Relaxed surfaces of AlIn19Sb4As16 (P1)

Miller indices refer to the conventional cell with roughly a = 10.4 Å, b = 10.4 Å, c = 11.5 Å, alpha = 103.7°, beta = 76.3°, gamma = 93.0°. A slab's termination, or an adsorbate's site, needn't be the most stable one. Unless it was free, the lattice is the bulk crystal's, which may come from another functional.

A (001) slab (1 Al, 16 As, 19 In and 4 Sb atoms), relaxed in r2SCAN with the first 8 atoms held:
40
Lattice="10.3964 0 0 -0.5358 10.3835 0 0 0 23.1659" pbc="T T F"
In 9.092 2.287 11.591
Sb 0.618 4.35 11.602
In 9.777 6.872 11.649
In 3.589 7.518 11.632
Sb 5.573 9.522 11.618
In 4.795 1.615 11.651
As 6.706 3.459 11.695
As 1.239 8.772 11.792
Sb 6.659 3.689 6.939
As 0.813 4.274 6.976
Sb 1.199 8.868 6.968
As 5.739 9.465 6.976
In 9.189 2.837 7.743
In 5.339 1.377 7.761
In -0.131 6.56 7.77
In 3.729 8.023 7.76
In 2.173 4.124 9.24
In 7.1 9.306 9.235
As 9.496 0.836 9.419
As 3.344 1.746 9.437
In 6.471 4.944 9.488
As 4.023 6.046 9.465
As 8.281 6.934 9.455
In 1.01 10.143 9.503
As 9.629 0.816 13.788
As 3.248 1.662 13.836
As 4.018 6.017 13.812
As 8.264 6.948 13.835
Al 0.997 10.176 13.846
In 6.468 4.961 13.883
In 2.151 4.095 13.983
In 7.152 9.348 13.985
In 5.37 1.425 15.4
In 9.153 2.869 15.397
In -0.034 6.689 15.389
In 3.669 8.118 15.363
As 1.248 8.89 15.936
As 6.731 3.532 16.095
As 0.749 4.347 16.213
As 5.703 9.5 16.205

A (001) slab (1 Al, 16 As, 19 In and 4 Sb atoms), relaxed in r2SCAN with the first 8 atoms held:
40
Lattice="10.3964 0 0 -0.5358 10.3835 0 0 0 23.1999" pbc="T T F"
As 9.628 0.809 11.618
As 4.002 6.012 11.638
As 3.265 1.633 11.689
In 6.452 5.012 11.683
As 8.291 6.927 11.69
Al 0.989 10.206 11.674
In 2.2 4.061 11.768
In 7.2 9.322 11.768
As 9.469 1.047 7.079
As 3.548 1.69 7.091
As 4.004 6.25 7.121
As 8.493 6.884 7.109
In 2.737 4.068 7.699
In 7.661 9.261 7.686
In 1.454 0.358 7.872
In 6.399 5.535 7.876
In 9.101 2.259 9.41
In 3.599 7.476 9.44
In 4.75 1.646 9.456
As 6.711 3.478 9.513
Sb 0.596 4.378 9.467
In 9.735 6.906 9.459
Sb 5.546 9.548 9.489
As 1.249 8.786 9.631
As 1.288 8.727 13.647
In 9.233 2.335 13.801
As 6.77 3.409 13.77
In 3.718 7.568 13.79
As 5.556 9.53 13.845
In 4.854 1.512 13.854
As 0.609 4.354 13.869
In 9.838 6.764 13.852
In 1.513 0.249 15.444
In 6.462 5.42 15.446
In 2.605 3.993 15.533
In 7.527 9.181 15.54
As 8.512 6.858 16.145
As 3.566 1.665 16.162
Sb 3.956 6.294 16.325
Sb 9.416 1.088 16.357

A (1-10) slab (2 Al, 32 As, 38 In and 8 Sb atoms), relaxed in r2SCAN with the first 32 atoms held:
80
Lattice="11.5202 0 0 0.0009 14.3195 0 0 0 27.6184" pbc="T T F"
Al 9.059 6.239 11.448
In 9.068 13.402 11.444
As 9.079 3.728 11.458
As 9.08 10.748 11.456
As 11.344 7.097 11.945
As 11.471 0.023 12.003
In 11.47 2.692 11.993
In 11.47 9.769 11.989
In 5.064 6.23 12.807
In 5.06 13.392 12.809
As 4.933 3.588 12.886
As 4.951 10.74 12.892
In 7.39 2.687 13.228
As 7.534 7.107 13.211
In 7.387 9.764 13.221
As 7.47 0.034 13.323
As 0.826 3.58 14.328
In 0.668 6.233 14.312
As 0.837 10.738 14.295
In 0.683 13.389 14.364
Sb 3.297 0.005 14.795
In 3.313 2.821 14.83
Sb 3.294 7.156 14.795
In 3.315 9.973 14.825
In 8.221 6.397 15.691
Sb 8.202 10.74 15.726
Sb 8.228 3.578 15.751
In 8.201 13.56 15.755
In 10.818 2.603 16.249
In 10.818 9.861 16.247
As 10.682 7.205 16.254
As 10.704 14.262 16.378
As 9.781 3.487 7.004
As 9.774 10.625 7.018
Sb 1.091 7.067 7.393
Sb 1.092 14.213 7.419
In 10.114 5.919 7.821
In 10.099 13.075 7.792
In 0.35 2.479 8.149
Sb 5.604 3.421 8.193
In 0.361 9.647 8.152
Sb 5.615 10.548 8.201
As 8.23 0.078 9.109
In 8.237 2.818 9.064
In 8.239 9.896 9.068
In 5.927 13.136 9.096
In 5.914 5.983 9.151
As 8.277 7.16 9.279
In 1.573 6.25 10.076
In 1.601 13.418 10.102
As 1.644 3.574 10.153
As 1.635 10.733 10.173
As 4.091 0.008 10.527
In 4.149 2.694 10.502
As 4.053 7.18 10.545
In 4.144 9.864 10.51
As 4.12 10.744 17.241
As 4.092 3.58 17.272
In 3.999 6.266 17.394
In 3.984 13.407 17.377
As 6.535 7.126 17.64
As 6.497 14.308 17.687
In 6.538 2.659 17.84
In 6.548 9.793 17.83
In 2.23 2.25 18.557
As 0.032 3.642 18.62
In 0.076 6.368 18.631
In 2.247 9.509 18.578
As 0.023 10.903 18.627
Al 0.054 13.478 18.595
As 2.341 14.124 19.306
As 2.504 7.09 19.402
In 7.966 5.936 19.515
In 7.957 13.072 19.492
In 9.613 2.304 19.805
In 9.597 9.549 19.839
As 7.339 3.5 20.223
As 7.285 10.668 20.222
As 10.099 14.161 20.465
As 9.997 7.109 20.624

A (1-11) slab (2 Al, 32 As, 38 In and 8 Sb atoms), relaxed in r2SCAN with the first 32 atoms held:
80
Lattice="13.5674 0 0 -6.0107 12.1632 0 0 0 27.6098" pbc="T T F"
As 3.307 2.16 11.42
In 4.822 4.34 11.423
As 7.08 8.254 11.405
In -4.964 10.418 11.423
Sb 12.877 0.423 11.892
In 0.795 2.818 11.928
Sb 3.095 6.511 11.894
In 4.573 8.908 11.931
In 8.221 2.242 12.828
As -2.895 6.187 12.846
Al -1.578 8.325 12.826
As 0.811 12.149 12.844
In 4.245 0.428 13.185
In 8.066 6.581 13.193
As 6.669 4.325 13.317
As -3.065 10.27 13.269
As 0.421 3.947 14.293
As 4.183 10.041 14.293
In 11.606 0.125 14.389
In 1.803 6.205 14.366
As 0.14 8.269 14.629
In -2.126 4.49 14.745
In 1.611 10.5 14.741
As 10.028 2.226 14.754
In -4.282 10.191 15.642
Sb 3.989 1.737 15.658
In 5.461 4.142 15.68
Sb 7.771 7.814 15.693
In 1.288 2.307 16.167
As 3.751 6.11 16.161
In 5.066 8.409 16.165
As -6.002 12.149 16.157
As 2.562 2.521 6.981
As 6.33 8.585 6.981
As 11.988 0.885 7.42
As 2.171 6.992 7.456
In 3.512 4.785 7.807
In 7.311 10.844 7.785
Sb 6.105 0.194 8.149
In 0.235 2.621 8.105
Sb 9.897 6.302 8.134
In 4.009 8.71 8.12
In 3.543 1.074 8.989
In 7.196 2.559 9.046
As 5.882 4.822 9.007
In 7.322 7.14 8.984
As -3.907 10.919 9.008
In -2.611 8.653 9.087
In 10.935 0.554 9.825
In 1.127 6.652 9.867
As -0.235 4.356 10.024
As 3.524 10.443 10.032
As 9.392 2.64 10.48
In 10.768 4.964 10.461
In 0.933 10.975 10.464
As -0.475 8.673 10.626
As -2.322 5.662 17.12
In -0.848 7.922 17.098
As 1.486 11.718 17.101
In 8.926 1.833 17.153
As 7.242 3.876 17.648
As -2.465 10 17.575
In 4.97 0.102 17.749
In 8.704 6.134 17.779
In -1.389 3.675 18.545
In 2.431 9.75 18.549
As 1.214 3.511 18.555
In 2.678 5.791 18.579
As 5.038 9.571 18.588
In 6.486 11.895 18.595
Sb 10.567 1.638 19.443
Al 5.516 3.591 19.356
Sb 0.779 7.727 19.404
In -4.238 9.642 19.482
In 2.265 1.424 19.786
In 6.017 7.41 19.773
As 4.848 1.371 20.067
As 8.579 7.248 20.177
As 4.492 5.444 20.492
As -5.331 11.702 20.601

A (2-21) slab (3 Al, 48 As, 57 In and 12 Sb atoms), relaxed in r2SCAN with the first 40 atoms held:
120
Lattice="14.3195 0 0 7.159 21.7766 0 0 0 23.3451" pbc="T T F"
In 7.923 15.265 10.944
In 8.087 19.465 10.939
As 3.572 2.184 10.987
As 10.74 2.199 10.998
In 0.93 2.334 10.955
In 8.088 2.329 10.955
As 3.432 6.57 10.994
In 8.077 6.563 10.978
As 10.732 6.571 10.992
Al 15.241 6.554 10.978
In 15.079 15.224 10.998
Sb 17.899 15.235 10.971
Sb 10.742 15.251 11.003
In 15.25 19.461 10.993
As 10.739 19.609 11.006
As 17.901 19.629 10.978
As 3.584 10.822 11.053
In 8.089 10.847 11.147
As 10.743 10.803 11.061
In 15.257 10.829 11.129
In 4.473 4.394 12.114
In 11.716 4.393 12.106
As 14.373 4.536 12.145
As 7.126 4.439 12.23
As 14.382 8.551 12.195
As 7.167 13.076 12.246
Sb 0.005 0.011 12.255
In 4.34 0.018 12.294
Sb 7.155 0.014 12.256
In 11.506 0.021 12.29
In 4.468 8.654 12.282
As 7.137 8.652 12.292
In 11.71 8.655 12.278
In 4.521 12.948 12.3
In 11.663 12.938 12.302
As 14.31 13.027 12.267
As 7.115 17.405 12.281
In 11.717 17.536 12.321
In 18.778 17.536 12.319
As 14.376 17.385 12.406
Sb 3.805 4.355 6.827
Sb 10.997 4.362 6.837
As 10.915 13.075 6.936
As 18.076 13.084 6.948
As 18.059 17.471 6.928
As 3.76 8.742 6.999
As 10.941 8.74 7.007
As 10.691 17.468 7.04
As 10.924 21.719 7.033
As 18.067 21.711 7.051
In 8.503 13.252 7.73
In 8.411 4.345 7.751
In 15.564 4.309 7.802
In 8.509 8.617 7.758
In 15.669 8.598 7.804
In 15.662 13.225 7.754
In 15.657 17.458 7.789
Al 8.47 17.46 7.881
In 8.505 21.714 7.856
In 15.652 21.738 7.895
In 11.528 15.278 8.278
In 18.759 15.29 8.258
In 4.409 2.091 8.446
In 4.226 10.926 8.445
As 14.259 15.336 8.447
As 7.175 15.436 8.373
As 7.19 19.478 8.403
In 11.527 19.561 8.445
In 18.755 19.55 8.428
In 11.558 2.086 8.453
As 14.289 2.109 8.457
As 7.141 2.157 8.451
As 7.112 6.517 8.489
In 4.367 6.616 8.462
In 11.599 6.62 8.464
Sb 7.102 10.937 8.46
In 11.379 10.928 8.451
Sb 14.252 10.914 8.45
As 14.275 19.567 8.487
As 14.34 6.494 8.667
Sb 3.526 4.336 14.81
In 7.808 4.298 14.833
Sb 10.686 4.35 14.779
In 14.975 4.352 14.773
In 7.993 8.617 14.834
In 15.146 8.625 14.778
As 3.56 8.733 14.793
As 10.726 8.749 14.764
As 10.72 13.129 14.813
As 17.873 13.087 14.792
In 7.979 13.182 14.799
In 15.155 13.189 14.797
As 10.694 17.432 14.806
Al 15.182 17.439 14.78
As 17.76 17.434 14.812
In 7.961 17.453 14.824
As 17.865 21.723 14.838
As 10.718 21.676 14.858
In 7.986 21.742 14.978
In 15.155 21.719 14.965
In 12.115 15.297 15.362
In 19.182 15.281 15.389
In 12.118 19.522 15.443
In 4.925 2.027 15.533
In 12.095 2.059 15.52
In 4.944 6.631 15.525
In 12.092 6.646 15.52
In 4.836 10.916 15.51
In 11.979 10.939 15.505
In 19.182 19.548 15.471
As 14.56 15.431 16.093
As 7.281 15.31 16.221
As 14.565 19.414 16.16
As 7.34 2.131 16.329
As 14.517 2.194 16.278
As 7.369 6.485 16.287
As 14.524 6.511 16.257
As 7.28 19.551 16.304
Sb 7.417 10.907 16.424
Sb 14.567 10.905 16.393

A (1-13) slab (3 Al, 48 As, 57 In and 12 Sb atoms), relaxed in r2SCAN with the first 40 atoms held:
120
Lattice="14.3195 0 0 -7.1584 21.7715 0 0 0 23.4182" pbc="T T F"
As 7.222 10.876 10.94
In -2.656 19.508 11.021
In 4.522 19.515 11.029
In 4.472 2.338 11.072
In 11.715 2.344 11.067
As 7.115 6.519 11.108
As -0.023 10.843 11.076
In -2.692 10.853 11.073
In 4.55 10.857 11.072
In -2.813 15.239 11.144
In 4.34 15.234 11.143
Sb 0.005 15.265 11.118
Sb 7.155 15.265 11.121
As -0.009 19.583 11.081
As 7.168 19.626 11.113
As 7.126 2.259 11.168
As 0.053 2.381 11.21
As 0.057 6.402 11.153
In 11.717 6.55 11.241
In 4.459 6.552 11.24
In 0.93 8.664 12.242
In 8.087 8.712 12.219
In 7.919 0.01 12.348
Sb 10.739 0.038 12.343
As -3.575 13.001 12.334
As 3.583 12.986 12.322
Sb 3.581 0.02 12.373
In 0.762 0.077 12.355
Al 0.92 4.401 12.373
As 3.431 4.396 12.394
In 8.076 4.407 12.381
As 10.731 4.398 12.394
As 10.739 8.726 12.377
As 3.581 8.76 12.38
In 0.929 12.933 12.403
In 8.098 12.94 12.379
As -3.58 17.448 12.383
As 3.572 17.45 12.365
In 8.088 17.55 12.474
In 0.93 17.552 12.478
Sb 0.239 0.026 7.006
Sb 7.399 0.039 6.966
As 0.193 17.409 7.041
As 0.222 4.365 7.088
As 7.375 4.398 7.104
As 0.133 8.761 7.139
As 0.102 13.028 7.073
As 7.346 17.379 7.059
As 7.424 8.907 7.242
As 7.384 12.902 7.201
In 4.938 4.283 7.822
In 12.103 4.254 7.804
In -2.305 8.866 7.868
In 4.964 8.898 7.884
In -2.216 17.394 7.881
In 4.933 17.365 7.889
In 4.821 21.742 7.923
In -2.33 21.753 7.913
In -2.298 13.092 7.957
In 4.955 13.068 7.98
In 0.834 15.217 8.389
In 8.006 15.191 8.408
In 0.645 6.549 8.531
Sb 3.528 6.586 8.528
In 7.815 6.598 8.529
In 0.793 10.919 8.531
As -3.6 19.528 8.524
In 0.841 19.515 8.534
As 3.565 19.513 8.534
As 3.557 2.189 8.566
As 10.719 2.181 8.585
In 0.83 2.289 8.632
In 7.978 2.288 8.616
Sb 10.68 6.53 8.577
Al 8.017 10.923 8.568
As 3.53 10.959 8.594
As 10.598 10.96 8.588
As 3.565 15.225 8.562
As -3.606 15.274 8.581
In -6.329 19.488 8.556
As 0.025 4.314 14.693
As 14.257 0.005 14.916
In 4.369 4.335 14.926
As 7.12 4.266 14.883
In 11.592 4.332 14.924
Sb -0.064 8.733 14.927
Sb 7.102 8.706 14.905
In -2.752 13.002 14.889
In 4.402 12.998 14.879
As -0.02 13.131 14.902
As 7.134 13.078 14.872
In -2.727 17.55 14.93
In 4.365 17.536 14.922
As 0.022 21.675 14.939
In 4.227 8.707 14.98
In 11.384 8.703 14.975
As 7.104 17.527 14.963
As 0.016 17.629 14.99
In 4.442 0.023 15.089
In 11.524 0.033 15.072
In 8.506 2.119 15.526
In 1.342 2.158 15.472
In 8.39 15.3 15.541
Al 1.308 19.655 15.475
In 1.349 6.414 15.567
In 8.502 6.379 15.599
In 1.245 15.352 15.57
In -5.819 19.66 15.593
In 1.352 11.033 15.664
In 8.514 11 15.655
As 3.525 19.629 16.323
As 3.726 2.22 16.402
As 10.905 2.232 16.412
As 3.763 6.484 16.369
As 10.933 6.476 16.358
As -3.373 10.901 16.393
As 3.786 10.905 16.396
As -3.411 19.627 16.438
Sb -3.357 15.263 16.5
Sb 3.815 15.252 16.515

A (-112) slab (3 Al, 48 As, 57 In and 12 Sb atoms), relaxed in r2SCAN with the first 40 atoms held:
120
Lattice="14.3195 0 0 -0.0021 21.7604 0 0 0 23.4702" pbc="T T F"
As 0.053 4.345 10.942
In 4.473 4.247 11.049
In 11.716 4.24 11.046
As 7.126 4.37 11.068
In 4.557 8.816 11.087
In 11.618 8.814 11.086
Sb 7.163 17.411 11.143
Sb 14.314 17.413 11.141
As 7.166 21.755 11.139
As 14.275 8.717 11.18
In 4.55 13.046 11.212
In 11.627 13.049 11.215
As 14.296 13.057 11.223
In 4.345 17.447 11.152
In 11.498 17.449 11.157
As 14.309 21.749 11.193
As 7.217 8.814 11.26
As 7.222 12.922 11.262
In 4.52 21.739 11.278
In 11.662 21.735 11.288
In 0.93 2.213 12.254
In 8.088 2.211 12.258
As 3.572 2.167 12.4
As 10.74 2.183 12.392
In 0.763 6.488 12.366
Sb 3.582 6.532 12.407
In 7.92 6.515 12.428
Sb 10.739 6.497 12.405
In 0.917 10.874 12.374
As 3.571 10.89 12.375
Al 8.08 10.87 12.383
As 10.591 10.891 12.377
As 3.581 15.226 12.375
As 10.739 15.241 12.407
In 8.086 15.111 12.498
In 0.93 15.155 12.528
As 3.583 19.595 12.496
As 10.742 19.592 12.516
In 0.937 19.665 12.527
In 8.088 19.689 12.521
Sb 0.255 10.869 7.017
Sb 7.419 10.883 7.01
As 7.35 19.588 7.03
As 7.298 2.202 7.138
As 0.174 15.213 7.138
As 0.176 19.631 7.053
As 7.29 6.542 7.21
As 7.333 15.19 7.168
As 0.276 2.311 7.293
As 0.247 6.381 7.304
In 4.86 2.298 7.867
In 12.128 2.322 7.896
In 4.835 10.914 7.913
In 11.992 10.896 7.925
In 4.945 19.45 7.85
In 12.088 19.474 7.862
In 4.863 6.545 8.006
In 12.119 6.523 8.024
In 4.926 15.202 8.014
In 12.091 15.207 8.005
In 0.833 17.445 8.418
In 8 17.424 8.423
In 7.96 4.358 8.534
In 7.81 21.746 8.529
In 0.66 -0.001 8.592
Sb 10.693 0.017 8.59
Al 0.863 4.35 8.586
As 3.438 4.391 8.565
As 10.693 4.391 8.566
In 0.827 8.607 8.65
As 3.553 8.733 8.612
As 10.719 8.691 8.568
As 3.551 17.365 8.592
As 10.715 17.369 8.595
Sb 3.519 21.727 8.603
In 7.976 8.65 8.68
In 0.827 13.126 8.664
As 3.567 13.071 8.713
In 7.996 13.106 8.683
As 10.727 13.071 8.692
As 7.184 10.865 14.705
Sb 7.105 2.179 14.949
Sb 14.259 2.166 14.937
As 14.293 6.569 14.931
In 4.44 10.803 14.908
In 11.536 10.809 14.911
As 14.278 10.895 14.881
In 4.351 15.304 14.933
In 4.231 2.203 15.005
In 11.388 2.204 14.999
As 7.121 6.571 14.984
As 7.095 15.235 14.987
As 0.023 15.339 15.042
In 11.592 15.319 14.951
As 0.022 19.43 15.048
As 7.114 19.536 15.019
In 4.366 19.579 15.046
In 4.399 6.505 15.134
In 11.573 6.508 15.127
In 11.594 19.568 15.055
In 1.338 8.748 15.537
In 8.512 8.735 15.517
Al 1.308 17.388 15.499
In 8.404 13.039 15.59
In 8.497 17.373 15.591
In 1.342 4.466 15.693
In 8.511 4.472 15.703
In 1.248 13.069 15.651
In 1.338 21.612 15.697
In 8.506 21.642 15.708
As 3.535 17.412 16.32
As 3.771 -0.001 16.434
As 3.74 8.726 16.419
As 10.898 8.72 16.427
As 10.908 17.414 16.428
As 10.947 21.753 16.422
As 3.747 4.341 16.518
As 10.92 4.343 16.516
Sb 3.835 13.037 16.562
Sb 10.971 13.053 16.557
